Relaxed structures: Fd-3m Ge(111) on Fd-3m Si(111)

1 cell of Ge(111) on 1 of Si(111), with [01-1] along [10-1]; the film is strained by −4.0% and −4.0% in the plane and +2.4% along its normal. The learned potential PET-MAD placed the film on the substrate, for up to three pairs of terminations. DFT then relaxed up to 6 Å on each side of the interface, with the rest of the substrate held and the rest of the film rigid, and the same atoms of each slab alone.

The strained slab of Fd-3m Ge(111) alone (Ge14H), relaxed in r2SCAN+rVV10:
15
Lattice="3.8403 0 0 -1.9202 3.3258 0 0 0 35.84" pbc="T T F"
Ge -0.02 2.215 6.769
Ge 1.915 3.315 7.657
Ge 3.801 0.005 10.114
Ge 1.883 1.112 11.002
Ge 1.89 1.106 13.447
Ge -0.031 2.214 14.342
Ge -0.03 2.214 16.791
Ge 1.89 3.323 17.685
Ge 1.89 3.323 20.134
Ge 1.89 1.106 21.029
Ge 1.895 1.114 23.472
Ge -0.026 2.223 24.368
Ge -0.025 2.227 26.805
Ge 3.816 0.011 27.663
H 3.817 0.013 29.202
